Relaxed surfaces of Tb3NS3 (Pnma)

Miller indices refer to the conventional cell with roughly a = 12.0 Å, b = 3.8 Å, c = 12.9 Å. A slab's termination, or an adsorbate's site, needn't be the most stable one. Unless it was free, the lattice is the bulk crystal's, which may come from another functional.

A (100) slab (4 N, 12 S and 12 Tb atoms), relaxed in r2SCAN:
28
Lattice="3.8419 0 0 0 12.9068 0 0 0 26.7352" pbc="T T F"
S 0.96 8.969 7.678
Tb 2.881 10.966 8.047
S 0.96 12.862 8.553
S 2.881 5.171 9.278
Tb 2.881 8.039 9.553
Tb 2.881 1.883 9.814
N 2.881 10.288 10.059
N 0.96 2.585 10.775
Tb 0.96 11.035 11.035
Tb 0.96 4.787 11.063
S 0.96 7.759 11.509
S 2.881 0.156 11.901
Tb 0.96 1.856 12.909
S 2.881 3.988 13.035
S 0.96 10.441 13.7
Tb 2.881 8.309 13.826
S 0.96 6.61 14.834
S 2.881 1.306 15.226
Tb 2.881 4.582 15.7
Tb 2.881 11.24 15.672
N 2.881 9.039 15.96
N 0.96 3.834 16.676
Tb 0.96 8.336 16.921
Tb 0.96 1.586 17.182
S 0.96 11.624 17.457
S 2.881 6.408 18.182
Tb 0.96 4.513 18.689
S 2.881 2.516 19.058

A (001) slab (4 N, 12 S and 12 Tb atoms), relaxed in r2SCAN:
28
Lattice="3.8419 0 0 0 11.9791 0 0 0 28.0455" pbc="T T F"
S 2.881 7.344 7.777
S 2.881 10.813 9.043
Tb 0.96 8.425 9.248
Tb 0.96 0.657 9.351
Tb 2.881 5.456 9.644
S 2.881 2.684 9.819
N 0.96 6.351 10.285
N 0.96 0.446 11.456
S 2.881 8.638 11.597
Tb 0.96 2.562 12.21
Tb 2.881 11.362 12.157
Tb 0.96 6.874 12.391
S 2.881 4.857 12.702
S 2.881 1.592 13.87
S 0.96 10.388 14.175
S 0.96 7.122 15.344
Tb 2.881 5.105 15.654
Tb 2.881 9.417 15.836
Tb 0.96 0.617 15.889
S 0.96 3.341 16.448
N 2.881 11.533 16.59
N 2.881 5.628 17.76
S 0.96 9.295 18.226
Tb 0.96 6.523 18.402
Tb 2.881 11.322 18.695
Tb 2.881 3.555 18.798
S 0.96 1.166 19.002
S 0.96 4.635 20.269

A (101) slab (8 N, 24 S and 24 Tb atoms), relaxed in r2SCAN:
56
Lattice="3.8419 0 0 0 17.6093 0 0 0 33.5041" pbc="T T F"
S 0.96 1.844 7.664
S 2.881 11.988 8.46
Tb 2.881 3.671 8.656
Tb 2.881 0.514 9.265
Tb 0.96 13.194 9.744
S 0.96 5.11 9.833
N 2.881 2.358 10.346
Tb 2.881 10.452 10.793
S 0.96 17.203 10.886
N 0.96 11.594 11.141
S 0.96 8.292 11.195
Tb 0.96 2.497 11.569
S 2.881 14.169 11.669
Tb 2.881 6.416 11.754
Tb 0.96 12.578 13.105
S 0.96 4.734 13.198
Tb 2.881 16.46 13.157
S 2.881 1.599 13.511
S 2.881 10.665 13.593
N 2.881 7.313 13.828
Tb 0.96 8.564 14.023
N 0.96 16.624 14.392
Tb 2.881 5.511 15.066
S 2.881 13.758 15.124
Tb 0.96 1.059 15.378
Tb 0.96 15.365 16.202
S 0.96 9.823 16.532
S 2.881 3.029 16.715
S 0.96 6.431 16.789
S 2.881 17.247 16.972
Tb 2.881 11.704 17.302
Tb 2.881 8.401 18.126
Tb 0.96 3.949 18.438
S 0.96 13.312 18.38
N 2.881 10.446 19.112
Tb 2.881 0.897 19.482
N 0.96 2.147 19.676
S 0.96 16.405 19.911
S 0.96 7.861 19.993
S 2.881 4.726 20.307
Tb 0.96 10.61 20.347
Tb 2.881 14.492 20.399
Tb 0.96 3.044 21.75
S 0.96 12.901 21.835
Tb 2.881 6.963 21.936
S 2.881 1.168 22.309
N 2.881 15.476 22.363
S 2.881 9.866 22.618
Tb 0.96 16.617 22.711
N 0.96 7.102 23.158
S 2.881 4.35 23.671
Tb 2.881 13.875 23.76
Tb 0.96 8.946 24.239
Tb 0.96 5.789 24.848
S 0.96 15.081 25.044
S 2.881 7.616 25.84

A (210) slab (16 N, 48 S and 48 Tb atoms), relaxed in r2SCAN:
112
Lattice="12.9068 0 0 0 14.2317 0 0 0 28.4169" pbc="T T F"
S 5.895 6.916 7.677
S 0.559 14.032 7.677
S 10.538 2.323 8.499
S 8.822 9.439 8.499
Tb 11.133 4.858 8.89
Tb 8.227 11.974 8.89
Tb 1.791 1.657 9.049
N 9.079 5.161 8.968
Tb 4.662 8.773 9.049
N 10.282 12.277 8.968
S 1.616 4.558 9.103
S 4.837 11.674 9.103
Tb 4.523 5.251 9.155
Tb 1.93 12.367 9.155
S 7.591 0.408 9.498
S 11.769 7.524 9.498
Tb 8.173 7.039 9.668
Tb 11.188 14.155 9.668
Tb 8.462 3.326 9.893
Tb 10.898 10.442 9.893
Tb 1.548 7.092 9.957
Tb 4.906 14.207 9.957
S 4.312 2.623 10.094
N 3.76 7.014 10.115
S 2.141 9.739 10.094
N 2.693 14.129 10.115
S 0.154 1.862 11.044
S 6.479 5.194 11.023
S 6.3 8.978 11.044
S 12.881 12.31 11.023
S 10.498 4.319 11.622
S 8.862 11.435 11.622
N 10.347 0.142 11.89
N 9.013 7.258 11.89
Tb 1.774 3.739 12.112
Tb 11.159 6.967 12.084
Tb 4.679 10.855 12.112
Tb 8.201 14.083 12.084
Tb 1.882 0.077 12.243
Tb 4.572 7.192 12.243
S 1.222 6.7 12.518
S 5.232 13.816 12.518
S 7.812 2.467 12.823
S 11.548 9.583 12.823
Tb 4.813 2.328 12.932
Tb 1.641 9.444 12.932
Tb 10.987 1.997 13.042
Tb 8.251 5.496 13.038
Tb 8.373 9.113 13.042
Tb 11.109 12.612 13.038
N 2.669 1.973 13.16
N 3.784 9.089 13.16
S 3.939 4.865 13.628
S 2.514 11.98 13.628
S 12.774 0.24 14.227
S 0.133 3.909 14.19
S 6.586 7.356 14.227
S 6.321 11.025 14.19
S 10.393 6.4 14.789
S 8.967 13.516 14.789
N 10.238 2.176 15.257
N 9.122 9.292 15.257
Tb 1.919 2.152 15.375
Tb 1.798 5.769 15.379
Tb 4.534 9.268 15.375
Tb 4.655 12.884 15.379
Tb 8.094 1.82 15.485
Tb 11.266 8.936 15.485
S 5.094 1.681 15.594
S 1.359 8.797 15.594
S 7.675 4.564 15.899
S 11.685 11.68 15.899
Tb 11.025 4.072 16.174
Tb 8.335 11.188 16.174
Tb 11.133 0.41 16.305
Tb 4.706 4.298 16.333
Tb 8.227 7.526 16.305
Tb 1.748 11.413 16.333
N 2.56 4.006 16.527
N 3.893 11.122 16.527
S 4.045 6.946 16.795
S 2.409 14.061 16.795
S 12.753 2.287 17.373
S 0.026 6.071 17.394
S 6.607 9.402 17.373
S 6.428 13.186 17.394
S 8.594 1.525 18.323
N 10.214 4.251 18.302
S 10.766 8.641 18.323
N 9.147 11.367 18.302
Tb 4.444 0.823 18.524
Tb 8.001 4.173 18.46
Tb 2.009 7.939 18.524
Tb 11.359 11.289 18.46
Tb 1.719 4.225 18.749
Tb 4.734 11.341 18.749
S 5.316 3.74 18.919
S 1.138 10.856 18.919
Tb 10.977 6.013 19.262
S 8.07 6.706 19.314
Tb 8.384 13.129 19.262
S 11.29 13.822 19.314
Tb 11.116 2.492 19.368
N 2.625 6.104 19.449
Tb 8.245 9.608 19.368
N 3.828 13.219 19.449
Tb 4.68 6.406 19.527
Tb 1.773 13.522 19.527
S 2.369 1.826 19.918
S 4.085 8.941 19.918
S 12.348 4.349 20.74
S 7.012 11.464 20.74

A (211) slab (16 N, 48 S and 48 Tb atoms), relaxed in r2SCAN:
112
Lattice="13.4665 0 0 -2.1922 14.0619 0 0 0 28.6191" pbc="T T F"
S 9.865 6.881 7.796
Tb 8.9 9.356 7.971
S 0.221 12.144 8.103
S 12.578 0.255 8.195
N 10.537 2.822 8.252
S 7.861 11.835 8.424
N 10.778 9.877 8.583
Tb 12.572 2.818 8.675
Tb 10.018 0.846 8.936
Tb 9.199 4.475 8.902
S 6.629 5.982 9.373
Tb 10.948 11.905 9.453
S 7.546 2.31 9.556
S 2.512 2.924 9.557
S -0.759 5.448 9.564
Tb 2.961 0.089 9.683
Tb 11.342 8.118 9.682
Tb 1.451 10.676 9.88
Tb 5.213 3.887 10.391
Tb 4.719 7.468 10.417
Tb 1.828 5.311 10.512
S 4.41 10.448 10.66
S 1.918 8.04 10.815
S 8.765 8.752 10.772
Tb 7.584 11.27 10.964
N 1.716 12.519 10.954
S 11.373 1.986 11.179
N 9.473 4.67 11.15
N 3.94 5.554 11.169
S -0.848 10.273 11.229
Tb 3.812 12.999 11.339
S -1.243 14.041 11.277
N 9.633 11.882 11.436
S 4.733 1.408 11.622
S 6.584 13.759 11.604
Tb 11.538 4.648 11.885
Tb 8.705 2.709 11.982
Tb 8.258 6.359 12.075
Tb 2.049 1.971 12.749
S 11.35 7.276 12.672
S 5.797 7.856 12.74
Tb 10.341 10.217 12.711
Tb 9.787 13.78 12.675
S 6.554 4.275 12.781
S 0.99 4.803 12.941
Tb 0.375 12.44 12.854
Tb 4.061 5.772 13.45
Tb 3.664 9.463 13.398
Tb 0.785 7.555 13.454
S 7.707 10.695 13.856
S 3.608 12.442 13.899
N 2.773 0.28 14.043
N 2.845 7.526 14.206
S -0.141 1.864 14.323
S 10.203 3.883 14.288
S 1.071 10.179 14.331
S 11.415 12.198 14.296
Tb 6.458 13.118 14.255
Tb 4.816 0.944 14.364
N 8.429 6.536 14.413
N 8.502 13.782 14.576
S 7.667 1.62 14.72
S 3.567 3.366 14.763
Tb 7.61 4.599 15.221
Tb 10.489 6.507 15.165
Tb 7.214 8.29 15.169
S 10.285 9.259 15.678
Tb 10.899 1.622 15.765
S 4.72 9.787 15.838
Tb 1.488 0.282 15.944
Tb 0.933 3.845 15.908
S 5.477 6.206 15.879
S -0.075 6.786 15.948
Tb 9.226 12.091 15.871
Tb 3.016 7.703 16.544
Tb 2.569 11.353 16.637
Tb -0.264 9.414 16.734
S 4.69 0.302 17.015
S 6.541 12.654 16.997
N 1.642 2.18 17.183
S 12.517 0.02 17.342
Tb 7.462 1.063 17.28
S 12.123 3.789 17.39
S -0.098 12.076 17.44
N 7.334 8.507 17.45
N 1.801 9.392 17.469
N 9.559 1.543 17.666
Tb 3.691 2.792 17.655
S 2.509 5.31 17.847
S 9.357 6.022 17.804
S 6.864 3.614 17.959
Tb 9.446 8.751 18.107
Tb 6.555 6.594 18.202
Tb 6.062 10.175 18.229
Tb 9.823 3.386 18.739
Tb -0.068 5.944 18.937
Tb 8.314 13.973 18.936
S 12.034 8.614 19.055
S 8.762 11.138 19.062
S 3.729 11.751 19.063
Tb 0.326 2.157 19.166
S 4.646 8.08 19.246
Tb 2.075 9.587 19.717
Tb 1.256 13.216 19.683
Tb -1.297 11.243 19.944
N 0.496 4.185 20.036
S 3.414 2.226 20.195
N 0.737 11.24 20.367
S -1.304 13.806 20.424
S 11.053 1.918 20.516
Tb 2.375 4.705 20.648
S 1.409 7.181 20.824

A (112) slab (16 N, 48 S and 48 Tb atoms), relaxed in r2SCAN with the first 50 atoms held:
112
Lattice="12.5802 0 0 2.3466 14.8365 0 0 0 29.2644" pbc="T T F"
S 11.945 1.698 11.882
S 3.118 7.482 11.907
N 9.327 11.877 12.049
Tb 5.639 14.235 12.027
Tb 11.342 10.865 12.219
S 5.195 11.424 12.588
S 9.859 8.637 12.728
Tb 13.288 6.509 12.786
Tb 14.672 13.765 12.772
Tb 6.411 2.953 12.873
Tb 7.795 10.467 13.004
Tb 8.305 6.174 13.078
Tb 9.689 13.687 13.209
Tb 1.428 2.875 13.31
Tb 2.812 10.131 13.296
S 6.241 8.004 13.354
S 10.906 5.217 13.494
Tb 4.758 5.776 13.863
N 6.773 4.764 14.033
Tb 10.461 2.406 14.055
S 1.809 0.106 14.2
S 12.982 9.159 14.175
S 4.029 3.009 14.345
N 2.45 12.057 14.254
S 7.279 13.433 14.495
S 7.648 1.404 14.769
S 10.898 11.827 14.919
N 12.477 2.78 15.01
S 1.944 5.678 15.089
S 13.118 14.73 15.065
N 8.153 10.072 15.232
Tb 4.466 12.431 15.209
Tb 10.169 9.061 15.401
S 4.021 9.619 15.77
S 8.686 6.832 15.91
Tb 12.115 4.705 15.968
Tb 13.498 11.961 15.954
Tb 5.238 1.149 16.055
Tb 6.622 8.663 16.187
Tb 7.132 4.37 16.26
Tb 8.516 11.883 16.392
Tb 0.255 1.071 16.493
S 5.068 6.2 16.537
Tb 1.639 8.327 16.479
S 9.732 3.413 16.676
Tb 3.584 3.972 17.046
Tb 9.288 0.601 17.238
N 5.6 2.96 17.215
S 11.809 7.354 17.358
S 2.982 13.139 17.382
Tb 12.637 5.874 7.997
S 9.773 5.79 8.294
S 11.105 0.088 8.574
S 12.974 3.429 8.728
N 1.955 6.331 8.745
S 4.303 9.295 8.901
Tb 12.356 12.567 9.143
N 10.501 13.558 9.089
S 10.946 10.311 9.479
S 6.3 13.293 9.466
Tb 2.027 8.3 9.646
Tb 7.717 4.93 9.717
Tb 0.834 0.721 9.834
Tb 8.844 12.307 9.898
Tb 8.692 0.503 10.017
Tb 9.466 8.02 10.028
Tb 4.25 11.815 10.121
Tb 2.503 4.618 10.15
S 7.462 9.817 10.191
S 12.042 7.046 10.404
Tb 5.832 7.815 10.749
Tb 11.586 4.238 10.927
S 5.219 4.867 10.919
N 7.863 6.662 10.86
S 2.927 1.931 11.036
S 14.172 10.927 10.954
N 3.585 13.801 11.065
S 6.293 0.48 11.384
S 8.833 3.315 11.458
N 1.034 4.588 11.838
S 12.1 13.574 11.804
N 13.892 10.248 17.426
S 2.826 1.262 17.46
S 6.094 11.522 17.806
S 8.634 14.357 17.881
N 11.342 1.036 18.199
S 12 12.906 18.229
S 0.755 3.91 18.31
S 9.708 9.969 18.345
Tb 3.341 10.599 18.338
N 7.064 8.174 18.405
Tb 9.095 7.022 18.515
S 2.884 7.79 18.861
Tb 10.677 3.022 19.143
S 7.464 5.02 19.073
Tb 12.424 10.218 19.114
Tb 5.461 6.817 19.236
Tb 6.235 14.333 19.248
Tb 6.083 2.53 19.366
Tb 14.093 14.115 19.43
Tb 7.21 9.906 19.547
Tb 12.9 6.537 19.619
S 8.627 1.544 19.798
S 3.98 4.526 19.785
Tb 2.57 2.269 20.121
N 4.425 1.278 20.175
S 10.623 5.541 20.363
N 12.972 8.505 20.519
S 1.953 11.408 20.537
S 3.822 14.749 20.69
S 5.154 9.046 20.97
Tb 2.289 8.963 21.267

A (013) slab (16 N, 48 S and 48 Tb atoms), relaxed in r2SCAN:
112
Lattice="11.9791 0 0 0 17.304 0 0 0 26.0089" pbc="T T F"
S 9.069 3.435 7.498
S 8.899 12.087 7.498
Tb 0.849 1.075 7.793
Tb 5.141 9.727 7.793
Tb 8.477 0.91 7.947
Tb 9.491 9.562 7.947
S 10.294 7.024 8.177
S 7.675 15.676 8.177
N 6.518 1.454 8.431
N 11.45 10.106 8.431
Tb 11.245 4.519 8.608
Tb 6.724 13.171 8.608
S 4.723 4.774 8.693
S 1.267 13.426 8.693
S 6.939 8.284 8.861
S 11.03 16.936 8.861
N 0.582 2.713 8.991
N 5.407 11.365 8.991
S 2.757 0.377 9.389
Tb 6.807 3.315 9.402
S 1.481 5.8 9.432
Tb 0.473 8.411 9.402
S 3.232 9.029 9.389
Tb 11.162 11.967 9.402
S 4.508 14.452 9.432
Tb 5.516 17.063 9.402
Tb 2.64 3.441 9.825
Tb 3.35 12.093 9.825
Tb 5.062 6.968 10.39
Tb 0.928 15.62 10.39
S 8.741 1.328 10.72
Tb 9.34 7.166 10.745
S 9.228 9.98 10.72
Tb 8.629 15.818 10.745
Tb 11.461 1.741 11.014
S 10.294 4.534 11.045
Tb 6.508 10.393 11.014
S 7.675 13.186 11.045
N 11.444 7.722 11.292
N 6.524 16.374 11.292
S 4.924 2.187 11.403
S 1.066 10.84 11.403
S 7.035 5.524 11.66
S 10.934 14.176 11.66
N 5.452 8.638 11.893
N 0.537 17.29 11.893
Tb 0.489 5.924 12.198
Tb 5.5 14.576 12.198
S 1.557 3.141 12.255
S 4.433 11.793 12.255
Tb 2.605 0.589 12.429
S 3.233 6.36 12.407
Tb 3.384 9.241 12.429
S 2.757 15.012 12.407
Tb 6.851 0.723 12.675
Tb 11.118 9.375 12.675
Tb 5.128 4.395 13.334
Tb 0.861 13.047 13.334
Tb 9.374 4.529 13.58
S 9.222 7.41 13.601
Tb 8.595 13.181 13.58
S 8.746 16.062 13.601
S 10.423 1.977 13.754
Tb 6.479 7.846 13.811
S 7.546 10.629 13.754
Tb 11.49 16.498 13.811
N 11.442 5.132 14.116
N 6.527 13.784 14.116
S 1.045 8.246 14.349
S 4.944 16.898 14.349
S 7.055 2.931 14.606
S 10.914 11.583 14.606
N 5.455 6.048 14.717
N 0.535 14.7 14.717
S 1.685 0.584 14.964
Tb 0.518 3.377 14.995
S 4.304 9.236 14.964
Tb 5.471 12.029 14.995
S 3.238 3.79 15.289
Tb 3.351 6.604 15.264
S 2.751 12.442 15.289
Tb 2.639 15.256 15.264
Tb 11.051 6.802 15.619
Tb 6.918 15.454 15.619
Tb 9.339 1.677 16.184
Tb 8.63 10.329 16.184
Tb 5.172 1.804 16.607
S 9.222 4.741 16.62
Tb 6.463 5.359 16.607
S 7.471 7.97 16.577
Tb 0.817 10.456 16.607
S 8.747 13.393 16.62
Tb 11.506 14.011 16.607
S 10.498 16.622 16.577
N 11.397 2.405 17.018
N 6.572 11.057 17.018
S 0.949 5.486 17.148
S 5.04 14.138 17.148
S 7.257 0.344 17.316
S 10.712 8.996 17.316
Tb 0.735 0.599 17.401
Tb 5.255 9.251 17.401
N 5.461 3.664 17.578
N 0.529 12.316 17.578
S 4.304 6.746 17.832
S 1.685 15.398 17.832
Tb 3.502 4.208 18.062
Tb 2.488 12.86 18.062
Tb 11.131 4.043 18.216
Tb 6.838 12.695 18.216
S 2.91 1.683 18.51
S 3.08 10.335 18.51

A (111) slab (12 N, 36 S and 36 Tb atoms), relaxed in r2SCAN:
84
Lattice="12.5802 0 0 1.1733 13.4153 0 0 0 27.4731" pbc="T T F"
S 11.049 11.286 7.765
N 8.149 10.064 8.693
Tb 9.975 9.078 8.9
S 3.982 9.724 9.007
Tb 13.39 11.902 8.967
Tb 8.714 12.027 9.203
Tb 10.207 2.284 9.399
S 1.949 5.682 9.514
S 1.645 0.052 9.655
S 7.436 1.68 9.686
S 8.591 6.914 9.761
Tb 6.533 9.017 9.808
N 12.087 2.911 10.02
Tb 2.042 8.376 10.135
Tb 12.233 5.002 10.508
N 1.271 10.537 10.505
S 6.257 12.062 10.595
S 11.771 13.387 10.622
S 5.094 6.626 10.68
Tb 7.013 4.745 10.881
S 11.868 7.845 11.096
Tb 3.407 11.355 11.127
Tb 5.237 1.441 11.234
S 9.791 10.551 11.294
S 9.564 3.86 11.465
Tb 0.236 1.501 11.602
Tb 3.495 4.695 11.654
N 5.459 3.546 11.859
N 7.065 8.996 12.02
Tb 12.363 10.859 12.241
Tb 9.034 7.96 12.299
S 2.814 1.971 12.592
S 2.895 8.606 12.634
Tb 9.229 1.192 12.7
Tb 7.485 11.003 12.767
S 0.771 4.672 12.909
Tb 5.53 7.883 13.244
S 7.477 5.907 13.313
S 1.858 12.429 13.252
N 11.263 1.79 13.38
S 6.406 0.544 13.463
Tb 13.044 7.545 13.55
Tb 10.943 3.875 13.923
S 5.001 10.876 14.01
N 12.724 9.63 14.093
Tb 5.877 3.537 14.229
S 3.929 5.513 14.16
S 10.722 12.406 14.221
S 10.636 6.748 14.564
Tb 3.922 0.417 14.706
S 8.512 2.814 14.839
Tb 2.178 10.228 14.773
S 8.593 9.449 14.882
Tb 11.624 0.561 15.232
Tb 2.373 3.46 15.175
N 4.342 2.424 15.453
N 5.948 7.874 15.614
Tb 7.912 6.725 15.819
Tb 11.171 9.919 15.871
S 1.843 7.56 16.008
S 1.615 0.869 16.179
Tb 6.17 9.979 16.239
Tb 8 0.065 16.346
S 12.119 3.575 16.377
Tb 4.394 6.675 16.592
S 6.313 4.794 16.793
S 13.39 11.448 16.851
S 6.323 12.774 16.878
N 10.136 0.883 16.968
Tb 11.754 6.418 16.966
Tb 9.365 3.043 17.338
N 11.9 8.509 17.453
Tb 4.874 2.403 17.666
S 2.816 4.506 17.712
S 3.971 9.74 17.787
S 9.761 11.368 17.818
S 9.458 5.738 17.959
Tb 1.2 9.136 18.074
Tb 3.866 12.808 18.27
S 7.425 1.696 18.466
Tb 11.77 12.933 18.506
Tb 1.432 2.342 18.573
N 3.257 1.356 18.78
S 0.358 0.134 19.708
